Relaxed structures: amorphous Al88Sr12 oxynitride with 41% N

A learned potential made each cell by melting and quenching, and DFT then relaxed it at 0 K.

A cell of the glass, with its volume free (Al40N22O32Sr5), relaxed in r2SCAN+rVV10:
99
Lattice="10.5226 0 0 0 10.5226 0 0 0 10.5226" pbc="T T T"
N 8.012 2.226 0.014
O 7.309 5.208 0.243
O 3.293 8.958 0.166
O 1.282 5.574 0.319
N 6.196 7.937 0.287
Sr 9.634 4.323 0.595
Al 0.221 0.286 0.878
N 1.909 0.955 0.955
Al 3.375 10.326 1.187
Al 3.839 3.487 1.279
Al 8.117 1.17 1.447
O 5.6 3.226 1.379
O 8.834 7.119 1.367
O 5.116 0.184 1.471
Al 6.28 9.276 1.505
O 7.958 9.902 1.509
O 0.29 9.252 1.838
O 3.21 4.9 2.04
O 9.781 1.32 2.096
Al 1.587 5.614 2.063
Sr 5.482 6.119 2.117
Al 9.122 8.719 2.104
O 3.596 2.239 2.485
Al 5.347 1.722 2.583
O 2.147 7.222 2.583
Al 2.152 1.342 2.779
O 7.165 1.531 2.861
O 2.739 10.088 2.927
N 0.048 5.309 3.086
Al 9.007 6.338 3.08
O 6.069 8.52 3.052
Al 1.513 8.787 3.077
Al 9.797 2.032 3.782
N 9.105 8.144 3.839
N 7.304 6.131 3.878
O 1.03 1.81 3.992
O 4.217 6.876 4.33
Al 7.246 8.042 4.309
N 5.14 1.283 4.386
N 8.871 3.514 4.424
Al 2.483 6.719 4.368
Al 6.984 0.989 4.558
Sr 4.469 9.427 4.721
Al 7.471 4.579 4.774
N 1.458 8.279 4.834
O 5.662 4.269 4.894
Al 0.032 4.676 4.987
O 7.282 9.818 4.967
O 9.003 1.065 5.118
Al 5.413 6.124 5.345
Al 10.171 7.929 5.308
N 1.956 5.297 5.377
Al 5.202 2.656 5.542
O 6.346 7.642 5.88
O 6.866 2.043 6.144
Al 8.649 10.117 6.112
Al 8.815 2.717 6.224
N 9.949 6.319 6.171
Sr 1.626 1.677 6.401
N 10.483 3.426 6.468
O 7.558 4.786 6.635
Al 1.55 8.979 6.568
O 2.9 10.12 6.583
O 3.861 2.945 6.741
Al 3.134 4.605 6.651
N 10.185 9.318 6.73
Al 1.141 6.145 6.929
N 4.602 5.724 6.983
Al 8.717 5.946 7.532
Al 6.464 8.285 7.583
N 1.943 7.617 7.67
N 7.582 9.823 7.683
Al 6.953 1.145 7.807
O 8.629 1.781 7.799
Al 6.141 5.017 7.842
Al 3.666 7.061 7.892
Al 3.914 10.282 8.043
O 5.245 0.946 8.128
N 1.91 4.834 8.051
Al 0.272 3.916 8.194
N 4.726 8.591 8.205
O 7.056 6.613 8.3
Al 9.202 9.331 8.548
Al 4.356 2.526 8.622
O 2.927 1.097 8.759
N 5.916 3.496 8.776
O 9.538 5.033 8.755
O 9.064 7.703 9.23
Al 9.383 1.643 9.402
N 0.364 2.666 9.509
O 3.737 6.451 9.643
Al 2.594 5.025 9.745
N 9.956 10.427 9.817
Al 1.975 2.018 9.96
Al 4.608 8.012 10.001
N 3.298 3.335 10.074
Sr 0.98 7.861 10.061
Al 7.707 6.933 10.283
Al 6.705 3.533 10.43

A cell of the glass, with its volume free (Al41N23O33Sr6), relaxed in r2SCAN+rVV10:
103
Lattice="10.8127 0 0 0 10.8127 0 0 0 10.8127" pbc="T T T"
O 4.889 5.768 0.055
O 1.52 8.654 0.282
O 8.537 3.602 0.426
Al 8.519 5.363 0.42
Al 4.794 7.585 0.376
Al 2.167 2.442 0.621
N 6.316 8.553 0.597
Al 0.542 4.716 0.726
O 1.941 0.736 0.789
Al 3.663 4.766 0.924
Al 5.934 10.407 0.926
O 7.603 0.379 1.043
N 2.06 5.666 1.229
Al 10.135 8.691 1.265
O 10.676 10.337 1.254
Al 2.009 7.492 1.56
Al 7.262 7.737 1.883
O 8 6.06 1.95
N 3.813 7.727 2.125
Al 0.968 0.392 2.267
O 2.117 2.72 2.36
O 10.589 4.252 2.373
Sr 8.278 2.651 2.474
O 0.382 7.817 2.495
N 8.696 8.75 2.477
O 4.61 4.711 2.558
Al 7.829 10.351 2.577
N 5.813 10.318 2.791
O 10.66 1.478 3.24
O 5.799 2.341 3.185
Al 4.575 6.358 3.17
Al 4.99 8.795 3.206
Al 0.659 3.041 3.257
N 6.201 7.284 3.444
O 2.066 10.505 3.382
Al 7.723 6.195 3.819
Al 5.473 3.858 3.886
Al 9.877 8.38 3.885
N 7.993 0.583 4.046
Al 6.18 0.851 4.016
Sr 0.913 5.865 3.964
Sr 3.194 1.74 4.288
O 7.029 4.64 4.384
Al 9.685 0.73 4.667
O 3.705 6.068 4.729
N 9.238 6.842 4.711
O 1.292 3.456 4.843
Al 1.416 9.801 4.849
O 4.342 8.878 4.919
N 10.384 9.847 4.906
O 1.619 8.015 5.047
Al 3.238 7.613 5.399
N 5.269 0.698 5.576
N 4.877 3.715 5.648
O 9.706 2.024 5.868
Sr 7.142 9.458 6.029
Al 4.102 10.248 6.093
N 2.343 10.743 6.135
Al 6.625 4.355 6.28
Al 9.502 6.172 6.39
Al 1.067 3.621 6.592
Al 4.052 5.103 6.602
O 0.276 5.364 6.564
Al 5.198 2.136 6.713
O 8.037 5.276 6.772
O 6.952 2.685 6.92
O 3.361 7.042 7.049
Al 8.51 1.799 7.121
O 8.365 0.077 7.433
N 2.524 4.559 7.506
Sr 10.703 9.755 7.512
Al 1.69 6.176 7.556
O 4.692 9.486 7.555
Al 2.352 0.836 7.739
N 5.504 5.561 7.737
N 1.136 2.254 7.859
O 9.23 7.105 7.929
O 6.675 7.946 7.912
Al 4.901 7.639 8.049
N 3.93 1.895 8.092
Al 7.482 6.399 8.11
N 0.993 7.391 8.619
O 9.049 2.621 8.656
Al 2.51 3.271 8.872
N 2.238 10.254 9.051
Al 4.146 10.016 9.231
Al 10.711 2.152 9.254
Al 10.231 7.078 9.448
Al 5.733 4.964 9.512
Al 2.218 8.384 9.469
O 10.512 0.415 9.582
O 6.153 3.181 9.61
Al 7.893 3.522 9.629
N 4.02 8.127 9.635
N 7.55 5.421 9.662
Sr 7.979 10.062 9.701
Al 4.801 2.012 9.777
N 5.16 0.297 10.268
N 0.858 3.254 10.409
O 9.598 8.379 10.431
Al 1.017 10.473 10.543
N 3.592 3.245 10.575
O 10.171 5.813 10.731

A cell of the glass, with its volume free (Al40N22O32Sr5), relaxed in r2SCAN+rVV10:
99
Lattice="10.562 0 0 0 10.562 0 0 0 10.562" pbc="T T T"
Al 10.087 8.708 0.043
Al 1.086 6.269 0.088
Al 0.803 0.866 0.235
O 7.25 3.206 0.248
N 10.28 5.033 0.438
Al 3.559 0.703 0.528
Al 5.032 8.213 0.513
N 10.33 2.312 0.646
O 3.705 9.423 0.618
O 2.63 5.751 0.736
O 7.56 6.196 0.689
O 1.104 7.982 0.725
N 8.044 0.622 0.82
N 4.88 4.466 0.952
Al 5.542 2.721 1.119
Al 7.572 9.522 1.343
Al 8.346 2.281 1.413
Al 6.172 5.657 1.558
O 9.199 8.777 1.551
Al 2.263 9.059 1.633
N 1.629 0.212 1.729
Al 0.129 3.752 1.827
N 4.004 1.781 1.938
O 5.175 7.159 1.907
O 1.903 3.515 2.063
Al 3.31 4.645 2.053
Al 2.27 1.821 2.647
O 6.704 2.484 2.599
Sr 9.204 6.616 2.691
O 6.813 9.389 2.944
N 9.272 2.98 2.972
O 6.94 5.145 3.079
O 3.015 8.431 3.139
Sr 9.903 0.081 3.162
Sr 5.412 0.644 3.525
Al 4.366 7.211 3.505
Al 7.672 3.604 3.633
N 3.925 5.397 3.638
O 0.29 4.874 3.732
N 1.297 1.854 4.235
Al 0.012 3.19 4.394
O 8.791 8.33 4.39
O 5.959 7.101 4.477
Al 7.04 8.538 4.491
Al 5.908 5.283 4.649
O 0.877 7.258 4.734
Al 2.215 8.513 4.789
O 0.79 9.659 4.946
Al 3.325 5.645 5.346
N 7.27 4.107 5.404
Al 0.393 5.599 5.392
Al 1.651 0.598 5.5
O 3.459 7.421 5.487
Al 10.097 8.256 5.576
O 3.243 10.172 5.557
O 5.456 1.474 5.75
O 4.785 4.922 6.045
N 6.487 9.466 5.951
N 10.058 3.761 6.079
O 8.278 1.45 6.229
Al 6.773 2.519 6.277
O 1.919 5.166 6.277
Al 4.935 10.4 6.357
N 9.689 6.524 6.473
Al 8.684 4.917 6.695
O 9.355 9.471 6.83
Al 7.832 10.361 6.788
Al 9.792 2.226 7.042
N 0.807 1.042 7.147
Al 4.635 3.977 7.51
O 1.005 8.493 7.522
O 3.49 2.462 7.606
Al 0.17 10.005 7.875
N 6.078 2.91 7.98
Al 1.999 4.879 8.038
Al 10.476 7.141 8.037
Sr 3.345 8.041 7.994
N 4.797 10.351 8.183
Al 1.952 1.96 8.271
Al 4.816 1.601 8.414
N 3.679 5.03 8.536
N 8.139 5.062 8.513
Sr 7.061 7.601 8.495
O 7.61 0.038 8.561
O 1.133 3.487 8.696
N 9.073 2.401 8.757
O 1.246 6.243 8.854
Al 7.501 3.422 9.047
N 9.447 7.464 9.477
Al 6.123 10.403 9.545
Al 8.825 0.788 9.722
N 10.388 10.29 9.68
O 2.329 1.201 9.831
Al 10.266 3.44 9.781
O 4.702 7.096 9.788
Al 8.795 5.853 10.082
O 5.157 1.352 10.223
Al 4.058 5.496 10.191
N 6.508 8.996 10.545

A cell of the glass, with its volume free (Al41N23O33Sr6), relaxed in r2SCAN+rVV10:
103
Lattice="10.7993 0 0 0 10.7993 0 0 0 10.7993" pbc="T T T"
O 6.537 7.13 0.216
O 2.153 9.314 0.175
O 7.483 3.964 0.432
N 1.323 6.213 0.439
Al 4.75 6.877 0.516
Al 1.618 0.047 0.908
Sr 9.996 8.445 0.919
Sr 4.506 3.293 1.24
Al 9.297 0.976 1.338
Al 6.5 8.636 1.348
N 6.028 10.536 1.369
N 10.744 10.709 1.629
O 4.708 5.626 1.716
N 4.687 8.221 1.826
Al 4.303 9.99 1.916
O 9.355 2.644 1.962
N 2.978 0.345 2.116
Al 7.7 3.49 2.16
Al 1.081 6.119 2.204
N 7.974 8.367 2.405
O 8.504 0.36 2.813
O 0.382 7.612 2.837
Al 6.684 0.647 2.902
N 6.369 2.406 2.873
O 2.697 3.193 2.852
Al 4.474 6.794 3.13
N 0.346 4.665 3.157
N 7.879 5.004 3.163
Al 10.528 2.929 3.256
O 2.579 6.063 3.257
Al 7.84 6.844 3.343
Al 10.562 0.043 3.422
Al 2.653 1.558 3.406
Al 8.158 9.628 3.736
Al 2.1 4.429 3.888
N 0.731 1.488 4.075
Al 9.532 5.007 4.055
O 6.188 6.827 4.086
Al 10.547 7.937 4.429
Al 5.425 2.572 4.483
N 6.64 10.364 4.481
O 3.945 1.53 4.644
Al 6.584 5.139 4.641
O 3.799 7.664 4.598
N 9.818 9.636 4.616
N 5.006 4.318 4.662
N 9.222 6.723 4.679
N 9.512 3.366 4.928
Al 2.403 6.749 4.992
O 1.087 7.742 5.596
Al 10.706 2.193 5.672
N 2.279 4.976 5.68
O 6.78 2.179 5.894
Sr 5.468 8.491 5.881
Al 6.725 0.404 6.124
Al 4.058 4.564 6.152
Al 8.179 3.274 6.346
N 7.516 5.108 6.329
Sr 2.533 0.497 6.362
Al 9.083 6.231 6.438
Al 9.599 10.232 6.376
O 9.527 1.201 6.494
O 1.211 2.641 6.715
O 5.198 0.235 7.076
O 10.259 5.035 7.128
O 7.901 10.112 7.091
Al 1.181 4.418 7.2
O 9.817 7.687 7.211
O 0.369 10.056 7.2
Al 0.901 8.365 7.344
O 4.477 3.268 7.369
N 4.583 5.882 7.379
O 2.779 8.448 7.535
Al 6.436 5.884 7.66
O 6.901 7.585 7.73
Al 4.859 1.69 8.094
Al 3.297 6.861 8.129
O 8.495 3.177 8.327
O 1.915 5.778 8.294
O 3.17 1.268 8.527
Al 7.483 9.04 8.525
Al 4.538 4.416 8.78
Al 9.788 4.427 8.79
Sr 10.17 1.114 8.942
Al 9.748 7.433 8.962
N 0.614 3.629 9.14
O 0.662 7.964 9.139
N 6.274 4.868 9.202
Sr 3.906 9.872 9.305
Al 2.154 2.456 9.467
O 8.893 8.85 9.535
N 5.905 1.862 9.59
Al 7.101 3.223 9.568
N 9.064 5.897 9.63
O 6.307 9.775 9.574
N 3.238 3.902 9.947
O 3.66 7.275 9.888
Al 1.693 4.944 9.954
O 1.383 1.225 10.436
Al 7.428 5.666 10.428
Al 1.9 7.697 10.422
Al 6.649 0.446 10.507
O 8.368 0.913 10.682

A cell of the glass, with its volume free (Al41N23O33Sr6), relaxed in r2SCAN+rVV10:
103
Lattice="10.7364 0 0 0 10.7364 0 0 0 10.7364" pbc="T T T"
N 0.276 4.196 0.207
O 0.991 1.004 0.268
Sr 6.032 10.379 0.415
N 9.174 1.948 0.548
Al 2.15 4.483 0.467
Al 9.492 5.415 0.537
N 10.314 7.095 0.71
Al 3.191 8.94 0.783
Al 0.161 2.498 0.923
N 6.671 3.031 0.878
O 9.412 9.803 0.861
Al 6.44 4.883 1.069
Al 4.774 2.749 1.191
O 2.818 2.96 1.226
N 2.121 6.162 1.212
N 4.686 7.921 1.191
Al 8.617 7.883 1.206
N 7.971 5.892 1.543
N 4.816 4.721 1.912
Al 3.848 6.406 1.924
Al 7.982 2.347 1.986
N 4.778 1.163 2.241
Al 0.592 6.517 2.175
O 2.485 9.68 2.225
O 7.601 0.673 2.502
Al 8.991 10.219 2.566
N 0.518 2.462 2.694
O 8.27 8.596 2.785
Al 2.342 2.613 2.949
O 10.315 5.323 3.079
Al 3.578 0.093 3.181
Al 8.491 5.496 3.206
N 8.344 3.581 3.377
Al 10.212 3.603 3.51
O 0.872 7.594 3.486
Al 1.216 9.361 3.49
Al 6.082 0.595 3.622
N 10.436 10.404 3.701
Al 4.409 4.753 3.751
N 3.774 6.497 3.788
Sr 5.976 8.006 3.808
O 2.262 1.075 3.917
O 3.204 3.542 4.134
Al 0.488 1.201 4.404
N 4.711 10.378 4.516
O 8.021 6.442 4.604
Al 2.328 7.217 4.601
Al 7.076 3.49 4.728
O 6.388 1.918 4.84
O 7.267 10.231 4.794
O 5.791 4.645 4.867
N 2.27 9.04 4.978
O 0.022 2.987 5.088
Sr 9.096 8.809 5.244
Al 3.946 9.341 5.836
Al 6.721 0.596 6.038
Sr 3.476 1.677 6.106
O 8.254 3.971 6.104
O 2.049 6.303 6.089
Al 8.171 5.822 6.22
O 5.226 8.11 6.174
O 0.742 0.653 6.253
Al 10.25 4.041 6.321
O 10.021 5.781 6.357
Al 1.431 9.671 6.525
Sr 4.396 5.763 6.826
O 8.191 1.232 6.881
O 0.183 8.435 6.932
Al 0.705 6.737 7.09
O 5.549 0.923 7.288
N 3.019 9.839 7.386
Al 8.39 2.841 7.527
O 4.476 3.394 7.636
N 7.203 6.457 7.586
Al 6.293 8.152 7.613
O 7.666 9.337 7.586
Al 0.411 1.424 7.941
N 10.2 3.173 7.902
Al 8.264 0.108 8.278
Al 5.622 2.213 8.478
N 2.064 1.928 8.607
N 7.131 3.353 8.706
N 10.003 0.171 8.812
N 0.606 6.204 8.798
Al 3.276 3.242 8.893
Al 3.534 9.136 8.928
Al 7.239 5.217 8.954
Sr 9.396 8.071 8.997
N 5.118 8.265 8.991
Al 10.599 4.55 9.144
O 7.164 0.874 9.474
O 8.901 5.182 9.62
O 2.94 4.703 9.683
O 4.423 2.206 10.002
Al 2.588 1.087 10.147
O 2.27 8.318 10.093
Al 7.703 2.408 10.232
O 6.116 5.7 10.227
Al 1.259 6.9 10.364
O 3.567 10.355 10.401
Al 5.772 7.459 10.464
Al 10.064 0.359 10.613
O 7.415 8.19 10.677

A cell of the glass, with its volume free (Al40N22O32Sr5), relaxed in r2SCAN+rVV10:
99
Lattice="10.5377 0 0 0 10.5377 0 0 0 10.5377" pbc="T T T"
Sr 1.887 1.417 0.299
Al 4.966 9.831 0.288
N 2.481 7.407 0.441
Al 5.693 2.207 0.59
N 7.301 3.459 0.671
N 7.314 6.452 0.938
Al 8.488 7.86 0.894
O 9.004 1.089 0.962
Al 9.128 2.888 1.038
N 10.209 7.304 1.297
Al 2.639 9.067 1.347
Al 5.613 6.978 1.366
Al 0.14 5.412 1.616
O 1.331 10.131 1.699
O 4.304 2.009 1.821
O 6.55 0.992 1.866
Al 7.651 4.856 1.885
O 4.387 5.763 1.851
O 4.243 9.774 1.909
Al 2.771 6.457 1.982
N 9.522 4.158 2.258
Al 8.183 0.534 2.37
N 8.329 9.154 2.391
N 1.58 5.352 2.78
O 5.612 7.867 2.921
Al 9.948 8.231 2.947
O 2.816 7.94 3.021
Al 5.331 1.223 3.125
O 0.978 1.894 3.238
Sr 2.988 3.304 3.243
Al 1.218 0.109 3.366
Al 6.902 8.896 3.558
Al 4.292 9.092 3.616
Al 10.142 3.005 3.665
N 7.164 4.894 3.663
N 8.608 1.801 3.795
O 9.732 6.664 3.88
O 2.812 10.178 4.105
N 0.378 9.165 4.151
N 5.739 10.234 4.229
Al 0.645 5.713 4.338
Sr 4.903 5.922 4.299
N 5.4 2.643 4.353
Al 7.213 3.162 4.391
Al 8.169 6.136 4.495
O 7.488 7.833 4.807
Al 2.124 8.319 4.774
N 0.048 4.168 5.208
O 4.022 8.059 5.218
O 1.631 6.658 5.455
Al 8.941 1.375 5.614
O 2.965 3.335 5.865
Al 0.034 9.538 5.92
Al 5.866 0.192 6.023
Al 4.764 3.162 5.986
N 0.089 0.809 6.132
Sr 2.909 0.595 6.198
N 8.013 2.996 6.157
N 8.21 5.889 6.305
O 7.573 0.436 6.449
Al 1.418 3.947 6.478
O 5.23 4.793 6.521
Al 7.903 7.724 6.527
O 1.596 8.88 6.504
Al 9.158 4.354 6.605
O 9.306 8.698 6.908
Al 4.642 8.124 6.956
N 5.278 1.827 7.14
O 4.792 9.847 7.067
Al 6.599 5.652 7.194
Al 1.689 7.136 7.332
Al 7.111 1.954 7.362
N 6.359 7.493 7.506
O 0.595 2.978 7.7
O 1.434 5.264 7.729
Al 0.667 1.209 7.882
N 3.404 7.308 8.015
O 2.543 1.31 8.427
O 9.126 4.569 8.442
O 0.493 7.681 8.735
Al 9.723 8.917 8.654
Al 4.371 1.506 8.765
Sr 3.819 4.945 8.829
O 7.826 2.166 8.924
O 6.599 5.272 8.933
N 10.263 0.068 8.966
Al 0.212 4.164 9.076
Al 6.757 7.225 9.416
Al 7.738 3.96 9.468
Al 3.559 8.063 9.625
O 8.338 8.236 9.643
Al 9.263 1.31 9.747
O 4.512 2.929 9.839
O 5.504 0.699 9.966
N 10.312 2.78 10.195
O 3.251 9.746 10.188
O 0.696 5.308 10.402
Al 0.8 7.096 10.365
N 5.339 8.035 10.362
